Relaxed surfaces of FeSb8F64B7 (Pm)

Miller indices refer to the conventional cell with roughly a = 11.5 Å, b = 13.1 Å, c = 7.4 Å, beta = 112.6°. A slab's termination, or an adsorbate's site, needn't be the most stable one. Unless it was free, the lattice is the bulk crystal's, which may come from another functional.

A (20-1) slab (14 B, 128 F, 2 Fe and 16 Sb atoms, net moment 10 μB), relaxed in r2SCAN+rVV10 with the first 60 atoms held:
160
Lattice="13.0845 0 0 0 14.8074 0 0 0 25.3032" pbc="T T F"
F 6.542 6.297 10.692
F 6.542 13.679 10.673
Sb 0 0.937 10.993
F 1.848 0.747 11.07
F 4.696 0.699 11.124
F 8.388 0.699 11.124
F 11.237 0.747 11.07
Sb 6.542 0.905 11.05
Sb 0 8.075 11.092
F 1.872 8.102 11.08
F 11.213 8.102 11.08
F 4.693 8.155 11.135
F 8.392 8.155 11.135
Sb 6.542 8.328 11.051
F 3.354 3.117 11.684
F 9.73 3.117 11.684
F 3.137 10.617 11.658
F 9.947 10.617 11.658
F 0 9.791 11.821
F 0 2.493 11.987
F 6.542 2.494 11.984
F 6.542 9.912 11.995
B 6.542 5.756 12.129
B 6.542 13.139 12.117
B 0 13.168 12.071
F 1.155 12.566 12.298
F 11.93 12.566 12.298
F 1.484 5.003 12.414
F 11.6 5.003 12.414
F 5.386 5.17 12.382
F 7.698 5.17 12.382
F 5.386 12.547 12.358
F 7.699 12.547 12.358
F 6.542 14.54 12.747
F 0 14.558 12.694
F 6.542 7.167 12.759
F 0 7.264 12.889
Fe 0 5.275 13.333
F 3.304 6.988 13.456
F 9.78 6.988 13.456
F 3.256 14.397 13.466
F 9.829 14.397 13.466
F 2.159 1.626 13.791
F 10.925 1.626 13.791
F 2.137 9 13.808
F 10.947 9 13.808
F 4.465 1.552 13.876
F 8.62 1.552 13.876
F 4.449 8.985 13.881
F 8.636 8.985 13.881
B 3.28 0.998 14.086
B 9.804 0.998 14.086
B 3.28 8.413 14.081
B 9.805 8.413 14.081
F 3.338 11.666 14.225
F 9.747 11.666 14.225
F 3.301 4.219 14.27
F 9.784 4.219 14.27
F 0 10.981 14.471
F 6.542 10.992 14.538
F 1.392 10.599 7.148
F 11.693 10.599 7.148
F 3.243 4.794 8.187
F 9.842 4.794 8.187
Fe 0 10.486 8.21
F 3.336 12.189 8.193
F 9.749 12.189 8.193
F 2.167 6.842 8.475
F 10.917 6.842 8.475
F 2.107 14.15 8.509
F 10.978 14.15 8.509
F 4.46 6.749 8.583
F 8.624 6.749 8.583
F 4.417 14.223 8.59
F 8.667 14.223 8.59
B 3.276 6.197 8.79
B 9.809 6.197 8.79
B 3.274 13.618 8.8
B 9.81 13.618 8.8
F 3.344 2.093 8.92
F 9.741 2.093 8.92
F 3.194 9.471 8.949
F 9.891 9.471 8.949
F 0 1.32 9.188
F 0 8.865 9.24
F 6.542 1.348 9.259
F 6.542 8.775 9.26
F 1.358 11.271 9.699
F 11.726 11.271 9.699
F 1.427 3.716 9.827
F 11.658 3.716 9.827
F 5.117 3.889 9.81
F 7.968 3.889 9.81
F 5.119 11.172 9.847
F 7.965 11.172 9.847
Sb 3.276 3.649 9.924
Sb 9.808 3.649 9.924
Sb 3.272 11.052 9.886
Sb 9.812 11.052 9.886
F 3.207 5.677 10.243
F 9.877 5.677 10.243
F 0 6.394 10.305
F 3.229 13.053 10.258
F 9.855 13.053 10.258
F 0 13.706 10.614
F 0 3.746 14.53
F 6.542 3.621 14.553
F 1.384 6.051 14.927
F 11.701 6.051 14.927
F 5.109 6.019 15.149
F 7.976 6.019 15.149
F 1.423 13.352 15.093
F 11.661 13.352 15.093
F 5.122 13.455 15.113
F 7.963 13.455 15.113
Sb 3.26 5.825 15.161
Sb 9.824 5.825 15.161
Sb 3.274 13.243 15.188
Sb 9.811 13.243 15.188
F 3.227 0.459 15.529
F 9.857 0.459 15.529
F 3.223 7.852 15.519
F 9.861 7.852 15.519
F 0 1.278 15.608
F 0 8.553 15.895
F 6.542 1.15 15.97
F 6.542 8.524 15.969
F 1.875 3.058 16.275
F 11.21 3.058 16.275
Sb 6.542 3.173 16.344
F 1.85 10.412 16.347
F 11.235 10.412 16.347
Sb 0 10.581 16.271
Sb 6.542 10.551 16.33
Sb 0 2.967 16.419
F 4.694 3.02 16.426
F 8.39 3.02 16.426
F 4.694 10.382 16.41
F 8.391 10.382 16.41
F 0 4.757 16.989
F 3.137 5.495 16.961
F 9.948 5.495 16.961
F 3.273 12.833 16.986
F 9.812 12.833 16.986
F 6.542 4.738 17.329
B 0 8.003 17.347
F 0 12.131 17.273
F 6.542 12.12 17.303
B 6.542 0.6 17.418
B 6.542 7.984 17.424
F 1.155 7.419 17.588
F 11.93 7.419 17.588
F 5.389 0.009 17.663
F 7.695 0.009 17.663
F 5.388 7.4 17.673
F 7.697 7.4 17.673
F 6.542 2.005 18.044
F 0 9.414 17.968
F 6.542 9.398 18.037
F 0 2.269 18.146
